Relaxed structures: Pm-3n V3Ge(100) on Fm-3m TaN(100)

2 cells of V3Ge(100) on 5 of TaN(100), with [01-1] along [01-3]; the film is strained by +3.7% and +3.7% in the plane and −2.7% along its normal. The learned potential PET-MAD placed the film on the substrate, for up to three pairs of terminations. DFT then relaxed up to 6 Å on each side of the interface, with the rest of the substrate held and the rest of the film rigid, and the same atoms of each slab alone.

The interface (10 Ge, 30 N, 30 Ta and 30 V atoms), relaxed in r2SCAN+rVV10:
100
Lattice="3.1032 6.2063 0 -6.2063 3.1032 0 0 0 38.4" pbc="T T F"
N -3.381 3.003 7.599
N -0.277 3.003 7.599
N -3.381 6.106 7.599
N -0.277 6.106 7.599
N 2.826 6.106 7.599
Ta -1.831 1.448 7.96
Ta -4.934 4.551 7.96
Ta -1.831 4.551 7.96
Ta 1.272 4.551 7.96
Ta -1.831 7.654 7.96
Ta -3.341 3.025 9.886
Ta -0.238 3.025 9.886
Ta -3.341 6.128 9.886
Ta -0.238 6.128 9.886
Ta 2.865 6.128 9.886
N -1.789 1.476 10.137
N -4.892 4.58 10.137
N -1.789 4.58 10.137
N 1.314 4.58 10.137
N -1.789 7.683 10.137
N -3.404 3.011 12.14
N -0.301 3.011 12.14
N -3.404 6.114 12.14
N -0.301 6.114 12.14
N 2.802 6.114 12.14
Ta -1.844 1.462 12.352
Ta -4.947 4.565 12.352
Ta -1.844 4.565 12.352
Ta 1.259 4.565 12.352
Ta -1.844 7.668 12.352
Ta -0.045 3.004 14.338
Ta 3.001 6.123 14.331
Ta -3.356 2.868 14.367
Ta -3.445 6.118 14.371
Ta -0.24 6.257 14.36
N -1.612 1.487 14.483
N -1.763 4.533 14.484
N 1.324 4.738 14.556
N -4.798 4.471 14.688
N -1.891 7.599 14.702
Ta -1.979 1.46 16.556
N -0.356 2.954 16.584
N -3.331 3.155 16.585
Ta -1.725 4.625 16.634
N -0.161 6.014 16.61
N 2.874 6.075 16.627
Ta 1.324 4.351 16.665
N -3.21 6.136 16.684
Ta -4.91 4.64 16.853
Ta -1.651 7.676 16.867
N -1.74 1.501 18.667
N -1.764 4.549 18.687
N 1.312 4.643 18.694
Ta -3.37 2.925 18.803
Ta 2.885 6.223 18.809
Ta -0.12 2.896 18.86
Ta -0.246 6.26 18.896
Ta -3.442 6.065 18.983
N -1.884 7.672 19.084
N -4.851 4.464 19.214
V -1.809 4.279 20.61
V 1.373 4.872 20.624
V -1.786 7.871 21.1
V -5.216 4.019 21.378
Ge -1.75 1.329 21.662
Ge -3.439 5.983 21.761
V 0.081 3.211 21.869
V -0.615 5.807 21.916
V -2.599 3.65 22.767
V 2.06 5.216 22.841
Ge -4.912 2.884 23.846
V -0.61 1.721 23.97
V -4.577 5.57 24.007
V -2.173 6.388 23.972
V 0.125 7.144 23.993
Ge -0.261 4.442 24.066
V -2.594 3.656 25.077
V 2.092 5.224 25.105
Ge -1.79 1.342 26.276
V 0.157 3.25 26.278
V -5.294 4.086 26.278
V -0.639 5.638 26.278
Ge -3.341 5.997 26.276
V -1.395 7.905 26.278
V -2.579 3.667 27.439
V 2.076 5.219 27.439
Ge -4.905 2.887 28.499
Ge -0.25 4.439 28.499
V -0.604 1.738 28.588
V -4.545 5.593 28.575
V -2.155 6.393 28.588
V 0.109 7.145 28.575
V -2.576 3.666 29.864
V 2.079 5.217 29.864
V 0.087 3.397 30.773
V -5.264 3.936 30.766
V -0.609 5.487 30.766
V -1.464 8.051 30.773
Ge -1.806 1.337 30.858
Ge -3.357 5.992 30.858

The strained slab of Pm-3n V3Ge(100) alone (10 Ge and 30 V atoms), relaxed in r2SCAN+rVV10:
40
Lattice="3.1032 6.2063 0 -6.2063 3.1032 0 0 0 24" pbc="T T F"
V -2.608 3.722 6.881
V 2.046 5.274 6.881
Ge -1.839 1.393 7.805
Ge -3.391 6.047 7.805
V 0.1 3.332 8.002
V -5.329 4.108 8.001
V -0.674 5.66 8.001
V -1.451 7.987 8.002
V -2.611 3.721 8.932
V 2.044 5.273 8.932
V -0.606 1.804 10.171
V -4.615 5.639 10.175
V -2.158 6.458 10.171
V 0.039 7.191 10.175
Ge -4.938 2.946 10.252
Ge -0.283 4.497 10.252
V -2.612 3.721 11.373
V 2.043 5.272 11.373
Ge -1.828 1.396 12.487
V 0.119 3.304 12.488
V -5.332 4.14 12.489
V -0.677 5.692 12.489
Ge -3.379 6.051 12.487
V -1.433 7.959 12.488
V -2.617 3.722 13.649
V 2.038 5.273 13.649
Ge -4.943 2.941 14.709
Ge -0.288 4.493 14.709
V -0.642 1.792 14.799
V -4.584 5.648 14.786
V -2.193 6.447 14.799
V 0.071 7.199 14.786
V -2.614 3.72 16.075
V 2.041 5.272 16.075
V 0.049 3.451 16.983
V -5.302 3.99 16.976
V -0.647 5.541 16.976
V -1.502 8.106 16.983
Ge -1.844 1.391 17.068
Ge -3.396 6.046 17.068

The interface (10 Ge, 30 N, 30 Ta and 30 V atoms), relaxed in r2SCAN+rVV10:
100
Lattice="3.1032 6.2063 0 -6.2063 3.1032 0 0 0 38.4" pbc="T T F"
N -3.381 3.003 7.326
N -0.277 3.003 7.326
N -3.381 6.106 7.326
N -0.277 6.106 7.326
N 2.826 6.106 7.326
Ta -1.831 1.448 7.688
Ta -4.934 4.551 7.688
Ta -1.831 4.551 7.688
Ta 1.272 4.551 7.688
Ta -1.831 7.654 7.688
Ta -3.341 3.025 9.613
Ta -0.238 3.025 9.613
Ta -3.341 6.128 9.613
Ta -0.238 6.128 9.613
Ta 2.865 6.128 9.613
N -1.789 1.476 9.864
N -4.892 4.58 9.864
N -1.789 4.58 9.864
N 1.314 4.58 9.864
N -1.789 7.683 9.864
N -3.404 3.011 11.868
N -0.301 3.011 11.868
N -3.404 6.114 11.868
N -0.301 6.114 11.868
N 2.802 6.114 11.868
Ta -1.844 1.462 12.079
Ta -4.947 4.565 12.079
Ta -1.844 4.565 12.079
Ta 1.259 4.565 12.079
Ta -1.844 7.668 12.079
Ta -0.234 2.878 14.113
Ta -3.308 3.028 14.098
Ta -0.409 6.132 14.091
Ta -3.183 6.171 14.076
Ta 2.878 6.236 14.087
N -1.926 1.381 14.272
N -1.742 4.443 14.292
N -4.725 4.627 14.261
N 1.298 4.582 14.275
N -1.796 7.838 14.397
N -3.336 3.033 16.345
N -0.316 3.201 16.318
N -3.489 6.078 16.278
N -0.151 6.152 16.308
Ta -1.669 1.511 16.386
Ta -5.105 4.58 16.366
Ta -1.817 4.792 16.441
N 2.879 6.003 16.362
Ta 1.329 4.529 16.545
Ta -1.808 7.545 16.572
N -1.938 1.436 18.415
N -4.799 4.515 18.455
N -1.636 4.63 18.491
Ta -3.284 6.128 18.541
Ta -0.178 2.881 18.572
Ta 2.841 6.189 18.637
N 1.268 4.591 18.716
N -1.732 7.73 18.721
Ta -3.259 3.107 18.908
Ta -0.229 6.191 19.272
V 1.49 4.233 20.738
V -2.153 7.937 20.758
Ge -1.107 0.635 21.089
V -0.909 3.477 21.074
Ge -2.821 5.289 21.061
V -2.987 2.48 21.282
V -0.395 6.037 21.856
V -5.088 4.573 22.03
Ge 0.423 3.792 23.227
V -1.483 1.865 23.289
Ge -4.367 2.217 23.314
V -2.278 4.129 23.289
V 2.322 5.644 23.284
V -3.158 6.518 23.255
V -5.053 4.56 24.359
V -0.393 6.103 24.378
V -0.848 3.372 25.538
V 1.581 4.177 25.534
V -2.396 8.013 25.543
Ge -1.189 0.66 25.58
V -3.065 2.622 25.569
Ge -2.736 5.331 25.571
V -5.068 4.541 26.698
V -0.414 6.092 26.698
Ge -4.293 2.213 27.777
Ge 0.362 3.764 27.777
V -1.592 1.868 27.871
V -2.34 4.11 27.874
V 2.314 5.661 27.874
V -3.144 6.523 27.871
V -5.069 4.544 29.102
V -0.414 6.096 29.102
V -3.121 2.606 30.02
V -0.81 3.376 30.019
V 1.534 4.158 30.02
V -2.361 8.031 30.019
Ge -1.191 0.662 30.277
Ge -2.742 5.317 30.277
V -5.07 4.542 31.111
V -0.415 6.093 31.111

The strained slab of Pm-3n V3Ge(100) alone (10 Ge and 30 V atoms), relaxed in r2SCAN+rVV10:
40
Lattice="3.1032 6.2063 0 -6.2063 3.1032 0 0 0 24" pbc="T T F"
Ge -1.328 0.868 6.873
Ge -2.88 5.522 6.872
V -0.669 3.674 6.992
V 1.114 4.269 6.992
V -3.245 2.815 7.103
V -2.516 8.229 7.103
V -5.156 4.591 7.875
V -0.605 6.454 7.874
V -1.742 2.066 9.2
V -2.492 4.315 9.199
V 2.186 5.874 9.199
V -3.271 6.728 9.199
Ge -4.433 2.419 9.301
Ge 0.222 3.97 9.329
V -5.198 4.714 10.347
V -0.565 6.329 10.347
Ge -1.33 0.866 11.508
V -3.223 2.821 11.523
V -0.995 3.564 11.521
V 1.438 4.375 11.521
Ge -2.881 5.521 11.508
V -2.539 8.221 11.522
V -5.209 4.746 12.657
V -0.554 6.298 12.657
Ge -4.433 2.418 13.736
Ge 0.222 3.97 13.736
V -1.733 2.074 13.83
V -2.481 4.315 13.832
V 2.174 5.867 13.832
V -3.284 6.728 13.83
V -5.209 4.75 15.06
V -0.555 6.301 15.06
V -3.261 2.812 15.978
V -0.95 3.582 15.977
V 1.393 4.363 15.978
V -2.502 8.237 15.977
Ge -1.331 0.868 16.236
Ge -2.883 5.523 16.236
V -5.21 4.747 17.07
V -0.555 6.299 17.07
